Relaxed crystal structures

SrIrF6 (R-3), relaxed in r2SCAN+rVV10:
{"group": "R-3", "cell": {"a": 5.229, "c": 15.274}, "sites": [["Sr", "3a", 0, 0, 0], ["Ir", "3b", 0, 0, 0.5], ["F", "18f", 0.0572, 0.3511, 0.2425]]}

LiAuF6 (R-3), relaxed in r2SCAN+rVV10:
{"group": "R-3", "cell": {"a": 4.866, "c": 13.587}, "sites": [["Li", "3a", 0, 0, 0], ["Au", "3b", 0, 0, 0.5], ["F", "18f", 0.0105, 0.3517, 0.2484]]}

CuAlF6 (R-3), relaxed in r2SCAN+rVV10:
{"group": "R-3", "cell": {"a": 4.737, "c": 12.782}, "sites": [["Al", "3a", 0, 0, 0], ["Cu", "3b", 0, 0, 0.5], ["F", "18f", -0.0078, 0.3632, 0.252]]}

AgAlF6 (R-3), relaxed in r2SCAN+rVV10:
{"group": "R-3", "cell": {"a": 4.852, "c": 13.419}, "sites": [["Al", "3a", 0, 0, 0], ["Ag", "3b", 0, 0, 0.5], ["F", "18f", -0.0286, 0.3338, 0.2561]]}

CuMgF6 (P-1), relaxed in r2SCAN+rVV10:
{"group": "P-1", "cell": {"a": 5.176, "b": 5.1, "c": 5.298, "alpha": 54.4, "beta": 55.88, "gamma": 54.75}, "sites": [["Mg", "1a", 0, 0, 0], ["Cu", "1h", 0.5, 0.5, 0.5], ["F", "2i", 0.2624, 0.596, 0.8865], ["F", "2i", 0.8781, 0.2677, 0.5909], ["F", "2i", 0.5813, 0.8883, 0.271]]}

AgInF6 (R-3), relaxed in r2SCAN+rVV10:
{"group": "R-3", "cell": {"a": 5.042, "c": 14.577}, "sites": [["In", "3a", 0, 0, 0], ["Ag", "3b", 0, 0, 0.5], ["F", "18f", 0.0029, 0.3354, 0.2504]]}

Cu(BF4)F2 (C2/m), relaxed in r2SCAN+rVV10:
{"group": "C2/m", "cell": {"a": 7.296, "b": 6.959, "c": 7.173, "beta": 81.46}, "sites": [["Cu", "4e", 0.25, 0.25, 0], ["B", "4i", 0.2644, 0, 0.3546], ["F", "4i", 0.2107, 0, -0.0796], ["F", "4g", 0, 0.3012, 0], ["F", "8j", 0.1931, 0.1675, 0.2577], ["F", "4i", 0.4493, 0, 0.3252], ["F", "4i", 0.178, 0, 0.5327]]}

Ag(BF4)F2 (C2/m), relaxed in r2SCAN+rVV10:
{"group": "C2/m", "cell": {"a": 8.094, "b": 7.709, "c": 6.707, "beta": 75.64}, "sites": [["Ag", "4e", 0.25, 0.25, 0], ["B", "4i", 0.2371, 0, 0.3925], ["F", "4i", 0.2935, 0, -0.0775], ["F", "4g", 0, 0.2217, 0], ["F", "8j", 0.1708, 0.153, 0.3058], ["F", "4i", 0.4081, 0, 0.3333], ["F", "4i", 0.1624, 0, 0.5961]]}

Ag(BF4)F2 (P-1), relaxed in r2SCAN+rVV10:
{"group": "P-1", "cell": {"a": 5.717, "b": 5.395, "c": 6.585, "alpha": 77.33, "beta": 82.84, "gamma": 83.33}, "sites": [["Ag", "1c", 0, 0.5, 0], ["Ag", "1d", 0.5, 0, 0], ["B", "2i", 0.2296, 0.2527, 0.4154], ["F", "2i", 0.3235, 0.3582, -0.0611], ["F", "2i", -0.2167, 0.1504, -0.0022], ["F", "2i", -0.002, 0.316, 0.2949], ["F", "2i", 0.3461, 0.0432, 0.3423], ["F", "2i", 0.3444, 0.4641, 0.3578], ["F", "2i", 0.1365, 0.1913, 0.6164]]}

Ni(BF4)F2 (C2/m), relaxed in r2SCAN+rVV10:
{"group": "C2/m", "cell": {"a": 7.203, "b": 6.868, "c": 7.194, "beta": 82.05}, "sites": [["Ni", "4e", 0.25, 0.25, 0], ["B", "4i", 0.2661, 0, 0.3528], ["F", "4i", 0.2084, 0, -0.0783], ["F", "4g", 0, 0.3052, 0], ["F", "8j", 0.194, 0.1695, 0.2551], ["F", "4i", 0.4531, 0, 0.3248], ["F", "4i", 0.1796, 0, 0.5297]]}

Cu(BF4)F2 (P21/c), relaxed in r2SCAN+rVV10:
{"group": "P2_1/c", "cell": {"a": 10.687, "b": 4.922, "c": 6.871, "beta": 100.19}, "sites": [["Cu", "4e", 0.1216, 0.2557, 0.2971], ["B", "4e", 0.3302, 0.5302, 0.097], ["F", "4e", -0.0269, 0.0588, 0.3116], ["F", "4e", 0.1237, 0.0971, 0.0497], ["F", "4e", 0.2675, 0.4591, 0.2689], ["F", "4e", 0.2193, 0.5395, -0.0744], ["F", "4e", 0.4087, 0.3323, 0.0675], ["F", "4e", 0.371, 0.7851, 0.1258]]}

Cu(BF4)F2 (P21/c), relaxed in r2SCAN+rVV10:
{"group": "P2_1/c", "cell": {"a": 10.351, "b": 4.858, "c": 6.864, "beta": 81.75}, "sites": [["Cu", "4e", 0.1247, 0.2543, 0.2388], ["B", "4e", 0.335, 0.5557, -0.062], ["F", "4e", -0.0316, 0.0656, 0.3261], ["F", "4e", 0.1246, 0.0948, -0.0096], ["F", "4e", 0.2808, 0.4394, 0.1357], ["F", "4e", 0.2188, 0.5499, -0.1723], ["F", "4e", 0.4272, 0.3884, -0.1481], ["F", "4e", 0.3614, 0.8204, -0.0355]]}
